Relaxed structures from a DFT study of an O vacancy near the interface of amorphous Al2O3 on amorphous InGa3Zn2O8

They can include metastable forms and reference structures, such as a clean host or a free molecule. Learned potentials proposed many of the starting structures, and made any amorphous part.

A reaction's end (Al52Ga30H2In10O157Zn20, charge +2), relaxed in r2SCAN:
271
Lattice="11 0 0 0 11 0 0 0 25.3497" pbc="T T T"
O 7.851 9.39 0.203
Ga 8.329 3.941 0.308
O 0.222 9.89 0.321
O 5.473 7.213 0.449
In 2.445 3.932 0.546
Zn 3.508 0.69 0.749
Zn 7.588 0.341 0.777
Ga 3.467 7.44 0.924
Ga 5.494 5.31 0.972
Ga 9.532 9.072 0.964
O 3.643 5.539 1.077
O 1.52 7.686 1.116
O 8.915 5.498 1.169
In 10.974 6.182 1.246
O 5.815 3.281 1.303
O 2.97 2.307 1.727
O 8.93 2.825 1.652
O 3.237 10.091 1.746
O 0.322 0.944 1.835
Zn 10.879 2.821 1.801
Zn 1.393 9.678 1.932
O 6.261 0.377 2.214
O 8.954 10.549 2.151
O 0.802 4.439 2.305
O 9.857 7.784 2.334
Ga 6.029 2.11 2.672
O 3.94 7.834 2.74
O 5.969 5.616 2.775
Zn 8.263 6.428 2.788
O 7.218 8.046 3.001
Ga 10.241 0.337 3.245
Zn 8.678 3.69 3.33
Ga 5.604 7.37 3.421
Ga 2.824 2.013 3.514
Ga 3.824 9.854 3.461
In 7.266 10.037 3.507
O 0.359 9.799 3.628
O 0.93 6.702 3.812
O 4.638 2.563 3.892
Zn 4.8 4.606 3.911
O 7.267 2.477 3.982
Ga 10.686 8.042 3.984
Ga 1.269 4.807 4.08
O 2.866 0.337 4.162
O 9.998 1.899 4.282
O 8.689 5.277 4.318
Zn 2.775 7.13 4.263
O 5.401 9.702 4.387
O 1.738 2.953 4.605
O 3.105 5.223 4.64
O 8.712 10.707 4.898
O 2.932 8.889 5.026
Zn 1.593 10.333 5.147
Ga 8.31 1.544 5.237
O 5.155 7.222 5.212
Ga 5.499 2.467 5.585
O 5.907 4.282 5.615
O 10.004 7.986 5.651
O 0.515 4.717 5.824
Zn 10.701 2.919 5.887
Ga 4.574 8.844 6.01
O 6.644 1.115 6.086
In 7.806 5.019 6.242
Zn 4.789 5.836 6.429
O 8.744 2.889 6.513
In 2.427 3.864 6.553
Zn 10.747 6.33 6.621
O 4.055 2.455 6.745
In 9.136 9.592 6.699
O 0.528 10.298 6.692
O 4.521 10.453 6.994
O 7.1 9.174 7.194
O 0.954 2.452 7.444
Ga 6.301 10.81 7.396
O 9.19 5.759 7.517
O 1.333 7.07 7.473
O 6.311 6.014 7.658
Zn 1.507 0.577 7.778
O 3.618 5.099 7.753
O 4.205 8.062 7.813
Ga 0.848 8.755 7.785
O 8.869 0.273 8.063
Ga 4.452 1.94 8.458
In 8.049 2.224 8.49
O 10.114 8.889 8.504
O 6.137 1.188 8.686
Zn 2.89 6.717 8.695
Ga 3.859 9.811 8.697
In 6.193 7.837 8.771
O 3.159 0.764 8.912
O 2.016 9.588 8.88
Ga 5.48 4.842 8.969
O 7.149 4.008 9.108
Ga 0.385 2.745 9.219
Zn 8.8 5.122 9.274
O 9.663 3.228 9.523
O 5.514 9.731 9.602
O 0.26 0.886 9.721
O 4.529 3.316 9.668
O 1.643 3.976 9.785
Ga 9.614 10.916 9.763
Ga 9.504 7.922 9.937
O 4.88 6.316 9.964
O 7.777 7.355 10.005
Zn 1.917 0.076 10.379
O 10.059 6.244 10.394
Zn 6.329 0.246 10.553
O 8.231 0.992 10.551
O 2.111 6.972 10.584
Ga 3.099 3.373 10.808
O 9.816 9.485 11.007
In 0.784 5.435 11.132
O 3.033 9.824 11.286
O 2.476 1.786 11.523
In 9.159 2.578 11.642
Zn 7.888 6.3 11.728
Ga 4.481 6.367 11.761
O 0.025 3.532 11.944
Ga 2.224 8.318 11.867
O 5.35 1.041 12.035
O 3.537 4.699 12.034
O 8.251 4.451 12.143
O 6.122 6.866 12.435
Zn 3.709 0.191 12.485
O 10.323 1.108 12.834
Ga 1.104 1.582 12.794
Ga 9.887 9.108 12.848
O 3.525 7.486 12.943
O 8.553 7.814 12.992
O 0.68 8.356 12.994
O 0.66 5.663 13.262
Ga 6.203 1.88 13.386
O 2.007 0.087 13.471
Ga 6.785 8.235 13.518
O 8.049 2.119 13.622
Al 0.097 4.067 13.644
O 6.005 3.688 13.659
Zn 4.12 4.136 13.748
Al 7.854 4.075 13.821
O 6.593 10.024 13.751
O 1.326 2.875 14.06
Al 0.756 7.075 14.259
O 9.744 10.037 14.433
Ga 9.478 0.951 14.577
O 9.601 4.031 14.568
O 7.54 5.577 14.812
Al 3.779 7.5 14.759
O 4.239 5.71 15.003
O 5.544 1.364 15.099
O 5.802 7.612 15.081
O 3.413 9.29 15.08
Al 2.06 10.482 15.094
O 2.141 6.804 15.265
O 10.4 7.308 15.328
Al 6.511 10.848 15.276
O 3.335 3.436 15.498
Al 5.908 5.788 15.605
Al 8.843 6.509 15.674
Al 1.528 2.515 15.82
O 8.096 0.369 15.899
O 10.615 1.895 15.9
Al 2.604 5.141 15.883
Al 9.998 9.018 15.94
O 2.37 0.953 16.017
O 0.751 9.666 16.008
Al 4.847 2.705 16.142
O 0.914 4.286 16.134
O 8.308 8.212 16.061
Al 9.949 3.585 16.347
O 5.884 4.126 16.462
O 5.797 9.831 16.505
Al 6.627 8.22 16.688
Al 4.132 9.366 16.708
O 8.217 2.884 16.871
O 9.127 5.208 16.89
O 4.186 7.671 17.073
O 6.772 6.361 17.179
Al 7.449 4.438 17.252
Al 8.061 1.239 17.44
O 2.745 5.311 17.636
O 4.413 1.982 17.658
Al 1.263 9.637 17.721
O 3.018 10.218 17.662
O 1.657 2.516 17.788
Al 2.794 1.042 17.887
O 10.261 9.122 18.031
O 10.435 3.475 18.195
Al 1.283 4.327 18.211
Al 3.006 6.98 18.169
O 1.538 7.981 18.222
O 6.634 0.686 18.363
O 6.93 8.568 18.423
O 9.443 0.81 18.458
Al 0.022 1.784 18.488
O 0.987 0.174 18.575
O 0.276 5.767 18.608
Al 10.848 7.486 18.838
Al 9.618 5.061 18.87
Al 7.356 6.899 18.871
O 7.738 4.671 18.994
O 9.096 6.868 19.025
Al 5.216 1.618 19.212
Al 6.45 10.083 19.321
Al 9.515 10.236 19.31
O 3.486 0.978 19.662
O 4.838 9.31 19.704
O 3.572 6.741 19.829
O 1.949 4.161 20.076
O 6.13 6.357 20.085
O 0.508 1.851 20.218
O 6.012 2.971 20.23
O 8.003 10.07 20.21
Al 6.646 4.661 20.392
Al 1.028 0.126 20.454
O 5.725 0.47 20.637
O 9.897 4.785 20.626
O 0.182 7.699 20.578
O 2.227 9.761 20.63
Al 3.887 10.51 20.601
Al 5.011 7.769 20.683
Al 2.83 5.492 20.808
O 10.479 10.316 20.752
Al 1.254 2.998 21.246
Al 10.91 6.103 21.366
Al 6.686 1.774 21.501
Al 1.749 8.175 21.509
O 6.331 8.496 21.68
O 4.141 4.719 21.818
O 1.652 6.269 21.832
O 3.65 8.057 21.949
Al 7.647 9.571 21.883
O 8.353 2.357 21.982
O 7.407 4.806 22.012
Al 9.185 4.126 22.167
O 1.017 0.367 22.26
O 2.658 2.372 22.29
O 0.153 3.647 22.436
H 4.612 5.418 22.409
Al 10.639 10.186 22.582
O 3.915 10.735 22.635
O 9.817 6.087 22.738
O 9.134 9.074 22.724
O 7.22 0.18 22.777
Al 4.093 3.215 22.793
O 5.551 2.183 22.853
O 0.854 8.832 23.022
Al 2.439 0.763 23.085
H 5.282 6.189 23.132
Al 6.793 5.702 23.408
Al 4.002 8.932 23.394
Al 8.547 1.42 23.505
Al 5.541 0.174 23.559
Al 9.285 7.504 23.574
O 10.002 0.485 23.918
O 9.26 3.774 24.041
O 7.595 7.14 24.02
O 5.523 9.426 24.125
Al 0.04 3.874 24.151
O 4.091 3.492 24.503
O 2.938 8.37 24.645
O 2.086 0.511 24.737
O 6.639 4.578 24.815
Al 1.068 8.444 24.796
O 7.513 1.903 24.879
Al 5.729 2.666 24.939
O 5.095 0.973 25.044
O 0.937 5.133 24.963
O 10.302 7.709 24.999
Al 6.6 8.297 24.988
O 0.526 2.558 25.192
Al 0.385 0.731 25.317

A reaction's end (Al52Ga30H2In10O157Zn20, charge +2), relaxed in r2SCAN:
271
Lattice="11 0 0 0 11 0 0 0 25.3497" pbc="T T T"
O 7.883 9.412 0.192
Ga 8.375 3.932 0.264
O 0.257 9.916 0.288
In 2.51 3.952 0.433
O 5.533 7.235 0.489
Zn 7.625 0.377 0.741
Zn 3.555 0.714 0.747
Ga 3.495 7.449 0.927
Ga 9.567 9.096 0.94
Ga 5.525 5.314 0.992
O 3.674 5.551 1.05
O 8.936 5.517 1.085
O 1.543 7.711 1.12
O 5.789 3.291 1.277
In 0 6.205 1.257
O 9.011 2.843 1.607
O 2.985 2.351 1.687
Zn 10.964 2.87 1.73
O 3.273 10.112 1.736
O 0.358 0.989 1.784
Zn 1.426 9.7 1.912
O 8.987 10.579 2.124
O 6.29 0.396 2.178
O 0.812 4.48 2.306
O 9.869 7.802 2.315
Ga 6.04 2.127 2.65
O 3.958 7.842 2.737
O 5.99 5.624 2.787
Zn 8.278 6.415 2.75
O 7.248 8.049 2.995
Ga 10.276 0.385 3.196
Zn 8.75 3.657 3.315
Ga 5.627 7.39 3.418
Ga 2.831 2.046 3.477
Ga 3.841 9.879 3.457
In 7.29 10.05 3.472
O 0.373 9.834 3.599
O 0.937 6.732 3.813
O 7.297 2.483 3.939
O 4.649 2.573 3.874
Zn 4.804 4.621 3.912
Ga 10.693 8.076 3.968
O 2.868 0.367 4.131
Ga 1.276 4.83 4.076
O 10.002 1.914 4.263
O 8.707 5.266 4.279
Zn 2.784 7.154 4.255
O 5.425 9.709 4.365
O 1.751 2.974 4.584
O 3.112 5.246 4.638
O 8.703 10.714 4.893
O 2.949 8.917 5.009
Zn 1.605 10.361 5.134
Ga 8.303 1.545 5.22
O 5.17 7.231 5.207
Ga 5.475 2.468 5.583
O 5.902 4.279 5.609
O 10.004 8.003 5.632
O 0.513 4.726 5.813
Zn 10.69 2.934 5.884
Ga 4.591 8.853 6
O 6.632 1.129 6.069
In 7.805 5.017 6.206
Zn 4.781 5.851 6.428
O 8.738 2.888 6.497
In 2.418 3.872 6.548
Zn 10.741 6.343 6.607
O 4.036 2.455 6.741
In 9.122 9.595 6.687
O 0.538 10.304 6.678
O 4.519 10.46 6.981
O 7.085 9.177 7.184
O 0.942 2.462 7.436
Ga 6.3 10.82 7.384
O 9.182 5.752 7.488
O 1.327 7.076 7.463
O 3.609 5.104 7.746
O 6.305 6.01 7.653
Zn 1.493 0.586 7.778
O 4.2 8.062 7.797
Ga 0.843 8.762 7.775
O 8.851 0.275 8.053
Ga 4.439 1.939 8.455
In 8.038 2.23 8.484
O 10.104 8.891 8.491
O 6.126 1.19 8.678
Zn 2.877 6.719 8.7
Ga 3.851 9.81 8.68
In 6.181 7.834 8.768
O 3.147 0.759 8.906
O 2.013 9.575 8.884
Ga 5.465 4.842 8.965
O 7.134 4.007 9.112
Ga 0.367 2.744 9.215
Zn 8.779 5.134 9.254
O 9.647 3.228 9.52
O 5.499 9.728 9.598
O 0.249 0.879 9.702
O 4.509 3.313 9.664
O 1.625 3.965 9.795
Ga 9.599 10.913 9.754
Ga 9.499 7.916 9.929
O 4.859 6.314 9.96
O 7.775 7.331 9.986
Zn 1.906 0.066 10.378
O 10.059 6.236 10.371
O 8.214 0.987 10.543
Zn 6.308 0.245 10.552
O 2.099 6.956 10.594
Ga 3.084 3.359 10.813
O 9.806 9.479 10.996
In 0.765 5.42 11.144
O 3.006 9.815 11.303
O 2.455 1.774 11.53
In 9.133 2.57 11.645
Zn 7.866 6.294 11.729
Ga 4.456 6.36 11.76
Ga 2.205 8.304 11.879
O 5.33 1.024 12.045
O 10.996 3.517 11.96
O 3.524 4.685 12.037
O 8.234 4.445 12.154
O 6.1 6.865 12.426
Zn 3.684 0.178 12.504
O 10.296 1.085 12.829
Ga 1.076 1.571 12.799
Ga 9.866 9.099 12.841
O 3.503 7.471 12.954
O 8.526 7.815 12.972
O 0.654 8.336 13
O 0.634 5.64 13.27
Ga 6.187 1.854 13.402
O 1.975 0.077 13.486
Ga 6.761 8.22 13.53
O 8.033 2.106 13.631
O 5.987 3.665 13.67
Al 0.058 4.051 13.667
Zn 4.106 4.117 13.752
Al 7.827 4.071 13.832
O 6.576 10.011 13.774
O 1.285 2.855 14.076
Al 0.727 7.052 14.264
O 9.724 10.015 14.434
Ga 9.454 0.932 14.579
O 9.564 4.035 14.604
O 7.511 5.579 14.807
Al 3.758 7.483 14.775
O 4.217 5.69 15.004
O 5.525 1.34 15.112
O 5.775 7.599 15.088
O 3.381 9.282 15.08
Al 2.018 10.46 15.107
O 2.115 6.783 15.268
O 10.366 7.268 15.329
Al 6.494 10.826 15.303
O 3.31 3.408 15.497
Al 5.886 5.767 15.614
Al 8.81 6.471 15.709
Al 1.479 2.494 15.836
O 8.082 0.353 15.914
O 10.563 1.887 15.902
Al 2.583 5.114 15.875
Al 9.973 8.979 15.929
O 2.32 0.929 16.035
O 0.714 9.636 16.031
O 0.889 4.265 16.15
O 8.291 8.187 16.079
Al 4.818 2.68 16.152
Al 9.886 3.564 16.388
O 5.847 4.105 16.478
O 5.775 9.802 16.53
Al 6.611 8.187 16.713
Al 4.101 9.352 16.704
O 8.163 2.872 16.944
O 9.05 5.18 16.946
O 4.135 7.656 17.056
O 6.718 6.349 17.185
Al 7.371 4.414 17.347
Al 8.059 1.214 17.46
O 2.728 5.294 17.623
O 4.389 1.935 17.662
O 2.984 10.186 17.675
O 1.627 2.498 17.807
Al 1.216 9.605 17.752
Al 2.765 1.013 17.896
Al 2.947 6.965 18.143
O 10.268 9.092 18.099
O 10.392 3.451 18.223
Al 1.257 4.329 18.199
O 6.624 0.637 18.346
O 1.498 7.957 18.267
O 6.936 8.52 18.444
O 9.443 0.805 18.486
Al 0.013 1.787 18.544
O 0.971 0.161 18.606
O 0.223 5.735 18.576
Al 9.57 5.053 18.923
Al 7.334 6.815 18.911
Al 10.832 7.429 18.947
O 7.569 4.769 19.086
O 9.075 6.853 19.09
Al 5.213 1.567 19.21
Al 6.475 10.058 19.279
Al 9.559 10.233 19.323
O 3.475 0.938 19.677
O 4.881 9.295 19.734
O 3.526 6.775 19.802
O 1.965 4.208 20.031
O 6.066 6.446 20.138
O 6.065 2.87 20.167
O 8.025 10.074 20.191
O 0.54 1.852 20.269
Al 1.074 0.111 20.473
Al 6.262 4.67 20.508
O 5.74 0.409 20.64
Al 4.902 7.737 20.597
O 2.24 9.713 20.636
Al 3.899 10.484 20.625
O 9.876 4.723 20.659
O 0.242 7.488 20.688
Al 3.002 5.426 20.805
O 10.511 10.299 20.785
Al 1.381 3.015 21.209
O 4.463 4.573 21.417
Al 6.735 1.737 21.46
Al 0.114 5.814 21.528
Al 1.792 8.094 21.521
O 6.479 8.523 21.695
O 8.362 2.415 21.922
O 1.876 6.223 21.907
O 3.74 8.119 21.947
Al 7.8 9.72 21.89
O 7.264 4.847 22.044
Al 8.968 4.227 22.105
O 2.769 2.392 22.241
O 1.094 0.368 22.276
O 0.495 3.955 22.385
H 6.61 7.88 22.405
Al 4.228 3.304 22.635
Al 10.718 10.192 22.612
O 3.95 10.753 22.638
O 7.281 0.231 22.75
O 9.2 9.078 22.743
O 5.612 2.167 22.822
O 9.828 5.98 22.801
O 0.913 8.818 23.029
Al 2.515 0.826 23.081
H 5.214 6.349 23.181
Al 6.641 5.731 23.449
Al 4.01 8.98 23.415
Al 5.592 0.226 23.52
Al 8.696 1.667 23.526
Al 9.32 7.47 23.551
O 10.057 0.558 23.902
O 9.326 3.601 23.925
O 7.572 7.191 23.919
Al 0.105 3.954 24.068
O 5.579 9.439 24.075
O 4.156 3.561 24.378
O 2.144 0.546 24.729
O 2.975 8.389 24.664
O 6.687 4.597 24.831
Al 1.099 8.447 24.797
O 7.542 1.967 24.873
Al 5.741 2.695 24.896
O 5.128 0.996 25.018
O 0.947 5.19 24.972
O 10.321 7.722 24.982
Al 6.625 8.324 25.006
O 0.604 2.615 25.103
Al 0.439 0.772 25.276

A reaction's end (Al52Ga30H2In10O157Zn20, charge +2), relaxed in r2SCAN:
271
Lattice="11 0 0 0 11 0 0 0 25.3497" pbc="T T T"
O 7.914 9.395 0.159
Ga 8.28 3.761 0.436
O 0.285 9.916 0.35
In 2.546 4.012 0.473
O 5.536 7.272 0.46
Zn 3.547 0.748 0.7
Zn 7.618 0.327 0.771
Ga 5.596 5.392 0.883
Ga 3.48 7.48 0.913
O 3.74 5.576 1.031
O 1.558 7.549 1.027
Ga 9.578 9.069 0.986
O 5.959 3.266 1.248
O 8.95 5.376 1.209
In 10.991 6.154 1.226
O 2.969 2.372 1.663
O 3.275 10.134 1.686
O 8.908 2.705 1.794
Zn 10.887 2.835 1.817
O 0.351 0.943 1.882
Zn 1.411 10.147 1.996
O 8.979 10.543 2.149
O 6.296 0.373 2.193
O 0.83 4.441 2.291
O 9.875 7.755 2.329
Ga 6.08 2.11 2.644
O 6.01 5.616 2.726
O 3.972 7.878 2.718
Zn 8.294 6.398 2.795
O 7.256 8.038 3.019
Ga 10.193 0.363 3.307
Zn 8.707 3.66 3.429
Ga 5.63 7.358 3.383
Ga 3.846 9.859 3.414
Ga 2.841 2.052 3.463
In 7.276 10.032 3.504
O 0.343 9.838 3.651
O 4.655 2.564 3.833
O 0.959 6.715 3.814
Zn 4.825 4.613 3.86
O 2.808 0.342 4.041
O 7.232 2.464 4.042
Ga 10.722 8.061 3.962
Ga 1.297 4.824 4.066
Zn 2.799 7.158 4.24
O 9.986 1.936 4.337
O 8.694 5.276 4.354
O 5.407 9.763 4.377
O 1.773 2.975 4.58
O 3.139 5.246 4.6
O 8.73 10.723 4.884
O 2.954 8.923 4.995
O 5.167 7.246 5.176
Zn 1.616 10.353 5.153
Ga 8.304 1.542 5.295
Ga 5.533 2.475 5.541
O 5.896 4.304 5.584
O 10.019 7.998 5.629
O 0.538 4.731 5.811
Zn 10.666 2.979 5.941
Ga 4.598 8.87 5.984
O 6.648 1.119 6.13
In 7.782 5.042 6.269
Zn 4.769 5.858 6.39
O 8.727 2.91 6.547
In 2.442 3.854 6.532
Zn 10.749 6.342 6.604
O 4.075 2.455 6.705
In 9.133 9.579 6.692
O 0.543 10.305 6.693
O 4.525 10.466 6.984
O 7.094 9.168 7.172
O 0.948 2.478 7.448
Ga 6.304 10.804 7.436
O 9.201 5.766 7.518
O 1.335 7.077 7.467
O 6.29 6.025 7.633
O 3.62 5.105 7.73
Zn 1.478 0.596 7.787
O 4.205 8.067 7.784
Ga 0.85 8.76 7.789
O 8.846 0.269 8.056
Ga 4.442 1.94 8.427
In 8.028 2.231 8.516
O 10.111 8.892 8.5
O 6.122 1.197 8.709
Zn 2.885 6.72 8.694
Ga 3.849 9.81 8.67
In 6.184 7.834 8.761
O 3.144 0.767 8.888
Ga 5.448 4.847 8.943
O 2.018 9.572 8.899
O 7.13 4.03 9.084
Ga 0.373 2.757 9.23
Zn 8.792 5.134 9.277
O 9.65 3.234 9.535
O 4.503 3.316 9.641
O 5.519 9.743 9.565
O 0.256 0.885 9.702
O 1.629 3.982 9.8
Ga 9.607 10.916 9.756
O 4.856 6.321 9.948
Ga 9.498 7.922 9.937
O 7.773 7.34 9.985
Zn 1.925 0.075 10.377
O 10.052 6.247 10.405
O 8.225 0.995 10.547
Zn 6.311 0.252 10.562
O 2.104 6.965 10.592
Ga 3.091 3.367 10.806
O 9.805 9.486 11.003
In 0.772 5.434 11.154
O 3.033 9.818 11.294
O 2.461 1.78 11.517
In 9.151 2.573 11.659
Zn 7.88 6.298 11.73
Ga 4.467 6.366 11.754
Ga 2.217 8.314 11.874
O 5.339 1.036 12.046
O 0.008 3.531 11.968
O 3.54 4.689 12.03
O 8.232 4.444 12.147
O 6.11 6.872 12.418
Zn 3.703 0.179 12.501
O 10.312 1.091 12.838
Ga 1.091 1.575 12.796
Ga 9.875 9.105 12.849
O 3.514 7.476 12.949
O 8.538 7.815 12.979
O 0.666 8.348 12.998
O 0.649 5.656 13.278
Ga 6.195 1.863 13.404
O 1.997 0.079 13.471
Ga 6.772 8.222 13.53
O 8.041 2.11 13.631
O 5.992 3.671 13.674
Al 0.084 4.063 13.678
Zn 4.107 4.13 13.752
Al 7.835 4.074 13.828
O 6.58 10.014 13.763
O 1.308 2.859 14.067
Al 0.743 7.071 14.271
O 9.722 10.024 14.439
Ga 9.465 0.939 14.587
O 9.575 4.03 14.591
O 7.523 5.583 14.799
Al 3.774 7.49 14.769
O 4.226 5.698 15.006
O 5.53 1.342 15.109
O 5.787 7.599 15.084
O 3.411 9.288 15.08
Al 2.052 10.474 15.095
O 2.132 6.802 15.271
O 10.38 7.287 15.336
Al 6.501 10.825 15.294
O 3.32 3.425 15.5
Al 5.897 5.769 15.611
Al 8.819 6.489 15.692
Al 1.511 2.518 15.827
O 8.082 0.365 15.911
O 10.584 1.893 15.915
Al 2.591 5.136 15.89
Al 9.981 8.999 15.943
O 2.344 0.949 16.017
O 0.738 9.654 15.997
Al 4.83 2.689 16.143
O 0.899 4.286 16.119
O 8.292 8.194 16.069
Al 9.904 3.574 16.372
O 5.863 4.108 16.471
O 5.797 9.803 16.527
Al 6.617 8.183 16.716
Al 4.126 9.351 16.712
O 8.177 2.879 16.939
O 9.073 5.193 16.926
O 4.167 7.657 17.069
O 6.74 6.34 17.183
Al 7.387 4.424 17.337
Al 8.044 1.22 17.459
O 2.739 5.304 17.643
O 4.401 1.954 17.655
Al 1.253 9.632 17.708
O 3.008 10.213 17.652
O 1.645 2.522 17.786
Al 2.775 1.035 17.88
O 10.256 9.117 18.028
O 10.412 3.471 18.204
Al 1.274 4.333 18.229
Al 2.985 6.978 18.176
O 1.525 7.981 18.206
O 6.619 0.636 18.366
O 6.937 8.511 18.445
O 9.436 0.805 18.469
Al 0.014 1.784 18.483
O 0.99 0.179 18.556
O 0.25 5.77 18.555
Al 10.851 7.479 18.843
Al 9.593 5.081 18.861
Al 7.344 6.814 18.919
O 7.633 4.759 19.074
O 9.099 6.873 19.068
Al 5.21 1.58 19.202
Al 6.447 10.029 19.297
Al 9.521 10.228 19.305
O 3.464 0.968 19.667
O 4.823 9.291 19.677
O 3.52 6.782 19.846
O 1.926 4.177 20.077
O 6.086 6.411 20.135
O 0.512 1.85 20.215
O 6.078 2.883 20.179
O 8.002 10.066 20.198
Al 1.074 0.127 20.428
Al 6.357 4.678 20.544
O 5.696 0.418 20.649
O 9.978 4.751 20.601
O 0.247 7.658 20.58
O 2.243 9.741 20.622
Al 3.894 10.497 20.589
Al 4.979 7.771 20.685
O 10.521 10.308 20.722
Al 2.958 5.427 20.823
Al 1.254 3.008 21.242
Al 10.941 6.089 21.386
Al 6.684 1.726 21.456
O 4.439 4.62 21.483
Al 1.8 8.13 21.503
O 6.276 8.532 21.708
O 8.413 2.184 21.945
Al 9.206 3.83 21.909
O 1.706 6.178 21.856
Al 7.629 9.552 21.85
O 7.504 4.677 21.959
O 3.646 8.079 21.974
O 1.078 0.369 22.239
O 2.68 2.478 22.301
O 0.019 3.485 22.444
Al 10.701 10.171 22.532
Al 4.2 3.335 22.659
O 9.781 6.219 22.703
O 9.142 9.134 22.664
O 3.909 10.778 22.678
O 7.201 0.13 22.78
O 5.611 2.197 22.836
O 0.859 8.8 23.03
Al 2.458 0.867 23.085
H 5.544 6.63 23.055
H 5.068 6.14 23.348
Al 4.024 8.976 23.395
Al 8.535 1.213 23.46
Al 7.8 5.405 23.549
Al 5.534 0.182 23.556
Al 9.368 7.65 23.562
O 10.024 0.371 23.861
O 9.1 4.138 24
O 7.712 7.112 24.029
Al 10.89 3.882 24.137
O 5.553 9.443 24.135
O 4.161 3.574 24.407
O 2.04 0.746 24.746
O 2.973 8.479 24.671
O 7.644 1.916 24.843
O 6.715 4.598 24.794
Al 1.114 8.463 24.838
Al 5.769 2.724 24.851
O 0.944 5.021 24.918
Al 6.663 8.284 24.933
O 5.155 1.027 25.032
O 10.332 7.746 25.021
O 0.029 2.511 25.184
Al 0.306 0.747 25.276
